Relaxed structures: In0.4375Al0.375Ga0.1875As/GaAs0.6875Sb0.3125 on InP(001)

Each layer is strained to the substrate's lattice, and an alloy is one quasirandom cell.

A superlattice of the two layers (Al11As42Ga28In9Sb6), relaxed in r2SCAN:
96
Lattice="8.3226 0 0 0 8.3226 0 0 0 34.5363" pbc="T T T"
Al 4.163 4.181 0.684
Al 8.317 4.174 0.71
Al 4.182 8.3 0.66
In 8.292 8.309 0.706
As 2.087 4.243 2.029
As 6.231 4.153 2.095
As 2.196 8.234 2.106
As 6.113 0.01 2.205
Ga 2.122 6.212 3.506
Al 6.209 6.212 3.506
In 2.121 2.103 3.564
Al 6.199 2.113 3.56
As 0.002 6.24 4.806
As 4.167 6.131 4.928
As 8.221 2.073 4.966
As 4.263 2.183 5.094
Al 4.172 4.217 6.486
In 8.308 4.216 6.479
In 4.174 8.261 6.49
In 8.307 8.258 6.485
As 2.186 4.256 7.949
As 6.131 4.271 7.969
As 2.079 8.225 8.067
As 6.241 8.218 8.087
In 2.118 2.114 9.496
In 6.201 2.117 9.493
Ga 2.116 6.204 9.483
Ga 6.207 6.208 9.483
As 8.307 6.125 10.814
As 4.179 6.237 10.938
As 8.319 2.189 11.017
As 4.16 2.075 11.144
Al 4.184 4.21 12.396
Al 8.295 4.216 12.379
Al 4.178 8.266 12.414
In 8.3 8.26 12.37
As 2.075 4.286 13.69
As 6.242 4.188 13.822
As 2.167 8.203 13.82
As 6.15 8.306 13.913
In 2.097 2.129 15.189
Al 6.227 2.106 15.235
Ga 2.092 6.194 15.241
Al 6.23 6.225 15.264
As 0.012 6.22 16.618
As 4.148 6.203 16.644
As 4.24 2.12 16.702
As 8.246 2.107 16.672
Ga 0.065 8.313 17.975
Ga 4.092 8.309 17.981
Ga 4.17 4.176 18.1
Ga 8.314 4.175 18.077
As 2.08 0.001 19.404
As 2.078 4.164 19.46
As 6.244 4.181 19.502
Sb 6.24 8.301 19.48
Ga 2.079 2.065 20.817
Ga 2.086 6.261 20.831
Ga 6.243 2.165 20.928
Ga 6.238 6.155 20.973
As 0.034 2.081 22.248
As 4.127 2.084 22.251
As 0.041 6.244 22.263
As 4.123 6.241 22.301
Ga 4.056 4.138 23.641
Ga 0.106 4.16 23.601
Ga 0.012 0.005 23.652
Ga 4.151 0.028 23.683
As 2.062 0.019 25.069
As 6.265 0.028 25.064
As 2.06 4.142 25.073
Sb 6.262 4.151 25.087
Ga 2.075 6.234 26.408
Ga 2.003 2.088 26.492
Ga 6.247 6.359 26.514
Ga 6.348 1.984 26.595
As 0.05 2.075 28.035
Sb 4.137 2.063 28.029
Sb 0.037 6.255 28.039
Sb 4.125 6.255 28.034
Ga 0.122 0.099 29.52
Ga 0.009 4.072 29.543
Ga 4.027 0.005 29.609
Ga 4.161 4.15 29.602
Sb 6.257 0.023 30.987
As 2.082 4.141 30.972
As 6.245 4.128 30.961
As 2.053 0.022 31.062
Ga 2.094 2.116 32.428
Ga 6.25 6.134 32.402
Ga 2.071 6.209 32.389
Ga 6.225 2.179 32.477
As 0.009 2.191 33.799
As 8.314 6.129 33.764
As 4.171 6.219 33.791
As 4.148 2.1 33.864
